Relaxed structures from a DFT study of the midpoint of the slip by 1/3[1-100] on (0001) in a random hcp Ru0.917Pt0.083 alloy

They can include metastable forms and reference structures, such as a clean host or a free molecule. Learned potentials proposed many of the starting structures, and made any amorphous part.

The alloy (Pt6Ru66), relaxed in r2SCAN with the slip held at 50% of its length:
72
Lattice="8.1334 -4.6958 0 0 9.3916 0 0.6778 0.3913 12.9584" pbc="T T T"
Pt 1.343 0.767 1.042
Ru 5.439 -1.581 1.099
Ru 8.128 -1.559 1.087
Ru 4.092 0.797 1.077
Ru 6.776 0.779 1.082
Ru 5.425 3.136 1.091
Ru 8.125 3.112 1.079
Ru 2.727 3.154 1.075
Ru 1.353 5.49 1.079
Ru 4.064 5.49 1.064
Ru 6.76 5.482 1.07
Ru 2.71 7.811 1.101
Ru 8.105 -3.135 3.232
Ru 4.081 -0.794 3.212
Ru 6.779 -0.794 3.194
Ru 5.438 1.576 3.198
Ru 8.138 1.569 3.191
Ru 1.345 3.934 3.218
Ru 4.074 3.945 3.205
Ru 6.777 3.914 3.212
Ru 2.711 6.26 3.215
Ru 5.42 6.254 3.213
Ru 1.344 8.577 3.235
Pt 2.717 1.573 3.25
Ru 5.414 -1.577 5.341
Ru 4.057 5.476 5.341
Ru 6.79 5.475 5.348
Ru 8.14 -1.577 5.373
Ru 1.35 0.77 5.385
Ru 4.058 0.776 5.4
Pt 6.78 0.788 5.37
Ru 2.711 3.146 5.396
Ru 8.145 3.142 5.374
Ru 5.41 3.152 5.375
Ru 1.373 5.485 5.368
Ru 2.71 7.816 5.382
Ru 8.153 -3.141 7.499
Ru 4.059 -0.778 7.49
Ru 6.779 -0.772 7.524
Ru 2.709 1.563 7.495
Ru 5.416 1.57 7.537
Ru 8.139 1.569 7.544
Ru 1.346 3.925 7.482
Ru 4.061 3.917 7.488
Ru 6.788 3.898 7.505
Ru 2.699 6.248 7.513
Pt 5.431 6.255 7.509
Ru 1.351 8.606 7.502
Ru 8.105 -1.562 9.6
Ru 5.407 -1.546 9.607
Ru 1.355 0.755 9.611
Ru 4.063 0.753 9.59
Ru 6.783 0.785 9.629
Pt 2.688 3.137 9.645
Ru 5.442 3.126 9.617
Ru 8.133 3.138 9.61
Ru 6.822 5.449 9.638
Ru 1.341 5.495 9.625
Ru 2.699 7.834 9.599
Ru 4.1 5.507 9.673
Ru 6.103 -2.764 11.911
Pt 4.777 -0.386 11.898
Ru 7.507 -0.4 11.934
Ru 0.636 1.981 11.878
Ru 3.411 1.986 11.927
Ru 6.111 1.997 11.939
Ru 4.746 4.292 11.936
Ru 7.447 4.3 11.946
Ru 0.661 6.644 11.938
Ru 3.347 6.639 11.922
Ru 2.007 8.947 11.876
Ru 2.037 4.324 11.978

The alloy (Pt6Ru66), relaxed in r2SCAN with the slip held at 50% of its length:
72
Lattice="8.1334 -4.6958 0 0 9.3917 0 -0.6778 -0.3913 12.9593" pbc="T T T"
Ru 4.768 -1.92 1.246
Ru 6.099 0.395 1.228
Ru 0.67 5.054 1.211
Pt 3.387 5.091 1.217
Ru 7.453 -1.972 1.278
Ru 0.688 0.394 1.26
Ru 3.384 0.388 1.252
Ru 2.014 2.72 1.257
Ru 4.75 2.717 1.258
Ru 7.454 2.762 1.256
Ru 6.129 5.097 1.273
Ru 2.021 7.457 1.263
Ru 6.091 -1.185 3.347
Ru 4.72 1.168 3.346
Ru 7.465 -3.529 3.366
Ru 3.389 -1.177 3.364
Ru 2.027 1.17 3.358
Pt 7.463 1.182 3.352
Ru 0.687 3.508 3.375
Ru 3.385 3.514 3.381
Ru 6.089 3.535 3.368
Ru 2.045 5.871 3.381
Ru 4.751 5.876 3.367
Ru 0.691 8.237 3.362
Ru 4.736 -1.968 5.468
Ru 7.461 -1.974 5.494
Ru 0.684 0.389 5.498
Ru 3.365 0.389 5.491
Pt 6.084 0.389 5.541
Ru 2.032 2.731 5.496
Ru 4.732 2.753 5.493
Ru 7.47 2.771 5.518
Ru 0.706 5.087 5.523
Ru 3.387 5.084 5.484
Ru 6.114 5.09 5.474
Ru 2.034 7.435 5.5
Ru 3.38 -1.156 7.649
Ru 2.027 1.158 7.632
Ru 0.666 3.525 7.627
Ru 3.386 3.509 7.621
Ru 6.112 3.508 7.649
Pt 4.745 5.872 7.648
Ru 7.476 -3.522 7.658
Ru 6.105 -1.167 7.697
Ru 4.731 1.184 7.689
Ru 7.465 1.179 7.677
Ru 2.019 5.865 7.664
Ru 0.679 8.218 7.652
Ru 4.744 -1.956 9.819
Ru 7.447 -1.95 9.794
Ru 0.673 0.37 9.79
Ru 3.387 0.38 9.79
Ru 6.099 0.398 9.807
Pt 2.02 2.729 9.782
Ru 4.753 2.74 9.772
Ru 7.466 2.733 9.768
Ru 0.668 5.098 9.793
Ru 3.401 5.095 9.822
Ru 6.105 5.099 9.79
Ru 2.035 7.442 9.783
Ru 7.469 -3.495 11.892
Ru 3.385 -1.17 11.889
Ru 6.094 -1.178 11.906
Ru 2.033 1.132 11.924
Ru 4.723 1.151 11.898
Ru 7.476 1.155 11.908
Ru 3.369 3.499 11.909
Pt 6.119 3.526 11.933
Ru 0.648 3.553 11.927
Ru 2.031 5.894 11.868
Ru 4.734 5.894 11.918
Ru 0.708 8.211 11.888

The alloy (Pt6Ru66), relaxed in r2SCAN with the slip held at 50% of its length:
72
Lattice="8.1334 -4.6958 0 0 9.3917 0 0 -0.7826 12.9602" pbc="T T T"
Ru 6.769 0.781 1.022
Ru 1.331 5.496 1.044
Ru 6.809 -3.894 1.12
Ru 2.692 -1.539 1.064
Ru 5.448 -1.528 1.069
Ru 1.361 0.783 1.051
Ru 4.065 0.761 1.06
Ru -0.001 3.133 1.074
Ru 2.699 3.097 1.099
Ru 5.397 3.077 1.126
Pt 4.07 5.505 1.105
Ru 0.043 7.814 1.121
Ru 5.371 0.797 3.343
Pt 0.014 5.465 3.32
Ru 4.061 -1.569 3.397
Ru 6.758 -1.612 3.372
Ru 0.013 0.794 3.408
Ru 2.704 0.78 3.383
Ru 1.373 3.104 3.407
Ru 4.065 3.139 3.394
Ru 6.78 3.18 3.386
Ru 2.733 5.455 3.417
Ru 5.425 5.471 3.419
Ru 1.372 7.861 3.383
Ru 5.413 -2.36 5.476
Ru 1.364 -0.003 5.5
Ru 4.052 0.005 5.484
Pt 6.764 0.004 5.513
Ru 0.005 2.336 5.512
Ru 2.71 2.338 5.497
Ru 5.424 2.357 5.486
Ru 1.367 4.698 5.516
Ru 4.063 4.69 5.494
Ru 6.793 4.701 5.482
Ru 2.705 7.04 5.496
Ru 0.011 7.065 5.512
Ru 4.052 -1.547 7.621
Ru 0.025 0.784 7.637
Ru 2.709 0.765 7.609
Ru 1.348 3.135 7.611
Ru 4.063 3.118 7.597
Ru 6.794 3.116 7.634
Ru 2.693 5.474 7.64
Pt 5.42 5.477 7.643
Ru 1.355 7.828 7.627
Ru 6.784 -1.557 7.672
Ru 5.408 0.789 7.668
Ru 0.004 5.486 7.66
Ru 5.422 -2.339 9.81
Ru 8.121 -2.343 9.795
Ru 1.351 -0.021 9.799
Ru 4.068 -0.024 9.792
Ru 6.774 0.001 9.797
Pt 2.705 2.346 9.781
Ru 5.43 2.343 9.755
Ru 1.343 4.71 9.787
Ru 4.068 4.71 9.826
Ru 6.795 4.705 9.783
Ru 0.011 7.041 9.776
Ru 2.71 7.048 9.78
Ru 4.064 -1.571 11.917
Ru 6.776 -1.566 11.921
Ru 0.008 0.804 11.93
Ru 2.71 0.772 11.944
Ru 5.405 0.773 11.922
Ru 4.061 3.113 11.939
Pt 6.775 3.128 11.943
Ru 0.006 5.473 11.915
Ru 2.698 5.486 11.903
Ru 5.434 5.499 11.916
Ru 1.366 7.82 11.922
Ru 1.356 3.136 11.956

The alloy (Pt6Ru66), relaxed in r2SCAN with the slip held at 50% of its length:
72
Lattice="8.1334 -4.6958 0 0 9.3917 0 0.6778 -0.3913 12.9567" pbc="T T T"
Ru 6.801 -3.897 1.117
Ru 2.703 -1.56 1.106
Ru 8.132 -1.552 1.113
Ru 5.429 -1.549 1.104
Ru 1.357 0.783 1.1
Ru 4.063 0.778 1.1
Ru 6.767 0.781 1.069
Ru 2.699 3.113 1.113
Ru 5.423 3.108 1.119
Ru 8.15 3.139 1.115
Ru 1.351 5.479 1.09
Pt 4.077 5.473 1.094
Ru 5.452 -3.105 3.224
Ru 8.138 -3.128 3.207
Ru 1.37 -0.755 3.21
Ru 4.061 -0.772 3.206
Ru 6.74 -0.809 3.197
Ru 2.709 1.557 3.2
Ru 5.384 1.558 3.208
Pt 8.122 1.585 3.23
Ru 1.37 3.884 3.227
Ru 4.067 3.872 3.24
Ru 6.773 3.942 3.209
Ru 2.75 6.254 3.253
Ru 7.478 -4.309 5.499
Ru 3.378 -1.951 5.538
Ru 6.097 -1.96 5.469
Ru 2.028 0.387 5.544
Ru 4.713 0.392 5.521
Pt 7.467 0.374 5.515
Ru 0.697 2.711 5.543
Ru 3.381 2.739 5.514
Ru 6.078 2.76 5.512
Ru 2.055 5.099 5.532
Ru 4.716 5.074 5.491
Ru 0.717 7.468 5.542
Ru 2.035 -1.172 7.634
Ru 4.745 -1.161 7.624
Ru 0.694 1.171 7.647
Ru 3.383 1.164 7.616
Ru 2.027 3.527 7.614
Ru 4.736 3.515 7.598
Ru 7.469 3.506 7.621
Ru 3.376 5.865 7.636
Pt 6.095 5.872 7.63
Ru 7.455 -1.17 7.658
Ru 6.087 1.177 7.653
Ru 0.686 5.879 7.658
Ru 6.108 2.731 9.737
Ru 7.472 -4.301 9.766
Ru 3.391 -1.953 9.763
Ru 6.102 -1.94 9.793
Ru 2.028 0.371 9.769
Ru 4.749 0.371 9.763
Ru 7.453 0.393 9.769
Ru 0.662 2.746 9.774
Pt 3.38 2.732 9.77
Ru 2.019 5.105 9.764
Ru 4.746 5.1 9.8
Ru 0.689 7.431 9.754
Ru 6.108 -3.492 11.901
Ru 2.057 -1.175 11.923
Ru 4.739 -1.174 11.928
Ru 7.452 -1.169 11.926
Ru 0.693 1.198 11.929
Ru 6.083 1.154 11.922
Ru 2.022 3.531 11.95
Ru 4.733 3.502 11.928
Pt 7.457 3.522 11.918
Ru 0.688 5.851 11.926
Ru 3.371 5.874 11.895
Ru 3.388 1.159 11.952

The alloy (Pt6Ru66), relaxed in r2SCAN with the slip held at 50% of its length:
72
Lattice="8.1334 -4.6958 0 0 9.3917 0 -0.6778 0.3913 12.9586" pbc="T T T"
Ru 6.804 -3.898 1.134
Ru 2.706 -1.547 1.109
Ru 5.435 -1.545 1.101
Ru 1.356 0.777 1.103
Ru 4.063 0.784 1.107
Ru 6.763 0.778 1.069
Ru 0.001 3.131 1.099
Ru 2.699 3.107 1.104
Ru 5.422 3.104 1.123
Ru 1.345 5.477 1.071
Pt 4.076 5.481 1.088
Ru 0.015 7.839 1.098
Ru 5.433 -3.126 3.245
Ru 1.364 -0.77 3.245
Ru 4.071 -0.774 3.246
Ru 6.774 -0.796 3.217
Ru 0.008 1.561 3.233
Ru 2.702 1.559 3.233
Ru 5.396 1.562 3.224
Ru 1.36 3.901 3.226
Pt 0.002 6.271 3.229
Ru 4.058 3.902 3.254
Ru 6.771 3.922 3.253
Ru 2.732 6.261 3.255
Ru 6.781 -3.901 5.341
Ru 5.428 -1.591 5.316
Ru 1.356 0.783 5.347
Ru 0.007 3.097 5.329
Ru 2.698 3.132 5.327
Ru 4.075 5.465 5.325
Ru 2.716 7.822 5.338
Ru 4.026 0.794 5.35
Pt 6.777 0.761 5.413
Ru 5.383 3.146 5.352
Ru 1.405 5.482 5.369
Ru 0.018 7.881 5.391
Pt 4.727 -2.727 7.626
Ru 2.03 1.919 7.634
Ru 0.671 4.307 7.622
Ru 3.391 4.297 7.604
Ru 6.134 4.275 7.637
Ru 7.477 -2.743 7.654
Ru 0.686 -0.397 7.67
Ru 3.379 -0.366 7.664
Ru 6.092 -0.359 7.696
Ru 4.751 1.952 7.671
Ru 7.456 1.962 7.703
Ru 1.994 6.66 7.675
Ru 4.755 3.527 9.731
Ru 7.465 3.524 9.749
Ru 6.115 -3.522 9.761
Ru 2.039 -1.169 9.777
Ru 4.744 -1.16 9.786
Ru 7.437 -1.169 9.764
Ru 0.676 1.162 9.77
Ru 3.391 1.157 9.768
Ru 6.099 1.174 9.788
Pt 2.025 3.515 9.757
Ru 0.666 5.875 9.772
Ru 3.388 5.871 9.788
Ru 4.751 -2.709 11.876
Ru 7.467 -2.719 11.897
Ru 0.702 -0.389 11.9
Ru 3.389 -0.391 11.913
Ru 6.094 -0.393 11.906
Ru 2.032 1.94 11.923
Ru 4.729 1.942 11.887
Ru 7.468 1.943 11.904
Ru 0.666 4.307 11.936
Ru 3.375 4.286 11.91
Pt 6.099 4.308 11.916
Ru 2.021 6.657 11.879

The alloy (Pt6Ru66), relaxed in r2SCAN with the slip held at 50% of its length:
72
Lattice="8.1334 -4.6958 0 0 9.3917 0 0 0.7826 12.9585" pbc="T T T"
Ru 6.761 0.777 1.049
Ru 5.435 -1.546 1.074
Ru 1.363 0.785 1.071
Ru 4.057 0.778 1.077
Ru 0.002 3.133 1.088
Ru 2.701 3.109 1.077
Ru 5.422 3.103 1.108
Ru 1.348 5.473 1.052
Pt 4.072 5.478 1.088
Ru 6.807 5.499 1.11
Ru 0.012 7.838 1.079
Ru 2.705 7.844 1.084
Ru 4.069 -0.784 3.246
Ru 6.763 -0.81 3.209
Ru 0.009 1.565 3.23
Ru 2.705 1.559 3.24
Ru 5.387 1.567 3.209
Ru 1.364 3.893 3.243
Ru 6.774 3.933 3.238
Pt 0.007 6.265 3.207
Ru 1.376 8.633 3.244
Ru 4.06 3.903 3.255
Ru 2.725 6.265 3.262
Ru 5.431 6.269 3.261
Ru 6.794 5.487 5.35
Ru 5.416 -1.574 5.358
Ru 8.128 -1.583 5.375
Ru 1.359 0.785 5.374
Ru 4.046 0.784 5.375
Pt 6.768 0.786 5.389
Ru 2.711 3.117 5.353
Ru 5.414 3.142 5.366
Ru 1.375 5.478 5.395
Ru 4.061 5.474 5.361
Ru 0.016 7.847 5.385
Ru 2.715 7.823 5.381
Ru 1.358 3.893 7.442
Ru 4.059 -0.759 7.484
Ru 6.78 -0.753 7.534
Ru 0.03 1.566 7.479
Ru 2.709 1.562 7.472
Ru 5.385 1.589 7.506
Ru 4.058 3.88 7.454
Ru 6.802 3.9 7.459
Pt 5.419 6.241 7.516
Ru 0.035 6.269 7.504
Ru 2.677 6.256 7.493
Ru 1.344 8.614 7.482
Ru 5.425 3.894 9.745
Ru 6.797 -3.103 9.792
Ru 2.704 -0.789 9.802
Ru 5.427 -0.786 9.807
Ru 8.108 -0.775 9.8
Ru 1.355 1.533 9.792
Ru 4.071 1.523 9.781
Ru 6.785 1.55 9.798
Pt 2.706 3.933 9.753
Ru 1.324 6.29 9.799
Ru 4.072 6.299 9.829
Ru 0.026 8.608 9.768
Ru 5.428 -2.321 11.896
Ru 1.368 -0.001 11.905
Ru 4.064 -0.002 11.909
Ru 6.776 -0.004 11.904
Ru 2.713 2.335 11.918
Ru 5.401 2.333 11.882
Ru 0.02 2.372 11.893
Ru 1.345 4.698 11.93
Ru 4.065 4.682 11.899
Pt 6.775 4.693 11.904
Ru 0.001 7.035 11.9
Ru 2.702 7.048 11.891

The alloy (Pt6Ru66), relaxed in r2SCAN with the slip held at 50% of its length:
72
Lattice="8.1334 -4.6958 0 0 9.3917 0 0.6778 0.3913 12.9579" pbc="T T T"
Ru 6.763 0.783 1.046
Ru 1.345 5.488 1.05
Ru 5.434 -1.56 1.08
Ru 8.136 -1.564 1.089
Ru 1.35 0.786 1.081
Ru 4.061 0.781 1.085
Ru 2.709 3.112 1.091
Ru 5.422 3.115 1.093
Ru 8.15 3.133 1.078
Pt 4.071 5.469 1.056
Ru 6.797 5.5 1.095
Ru 2.713 7.838 1.093
Ru 8.138 -3.133 3.22
Ru 4.069 -0.779 3.216
Ru 6.767 -0.807 3.188
Ru 2.702 1.559 3.211
Ru 5.388 1.572 3.196
Pt 8.139 1.57 3.207
Ru 1.364 3.895 3.219
Ru 4.063 3.9 3.231
Ru 6.774 3.931 3.213
Ru 2.728 6.26 3.24
Ru 5.431 6.265 3.24
Ru 1.372 8.632 3.215
Ru 5.412 -1.572 5.346
Ru 4.062 5.47 5.343
Ru 6.794 5.48 5.348
Ru 8.145 -1.58 5.37
Ru 1.363 0.782 5.373
Ru 4.037 0.782 5.371
Pt 6.764 0.784 5.384
Ru 2.713 3.121 5.37
Ru 5.408 3.144 5.376
Ru 8.146 3.163 5.392
Ru 1.385 5.473 5.391
Ru 2.706 7.823 5.381
Ru 8.154 -3.135 7.504
Ru 4.052 -0.768 7.501
Ru 6.776 -0.769 7.532
Ru 2.708 1.558 7.499
Ru 5.408 1.566 7.536
Ru 8.144 1.566 7.532
Ru 1.355 3.918 7.483
Ru 4.057 3.907 7.486
Ru 6.783 3.9 7.49
Ru 2.704 6.246 7.515
Pt 5.426 6.266 7.507
Ru 1.354 8.613 7.498
Ru 8.098 -1.56 9.599
Ru 5.409 -1.516 9.634
Ru 4.073 0.747 9.63
Ru 1.348 0.753 9.613
Ru 6.791 0.785 9.629
Ru 5.45 3.126 9.608
Ru 8.129 3.128 9.58
Ru 1.341 5.492 9.616
Ru 6.804 5.455 9.598
Ru 2.691 7.821 9.604
Pt 2.693 3.128 9.66
Ru 4.104 5.516 9.676
Ru 6.098 -2.707 11.876
Ru 2.081 -0.392 11.933
Ru 7.464 -0.403 11.935
Ru 6.061 1.936 11.914
Ru 0.69 1.998 11.937
Ru 4.719 4.235 11.885
Pt 7.479 4.321 11.893
Ru 0.686 6.623 11.916
Ru 3.341 6.69 11.892
Ru 4.758 -0.388 11.952
Ru 3.387 1.94 11.965
Ru 2.029 4.319 11.975
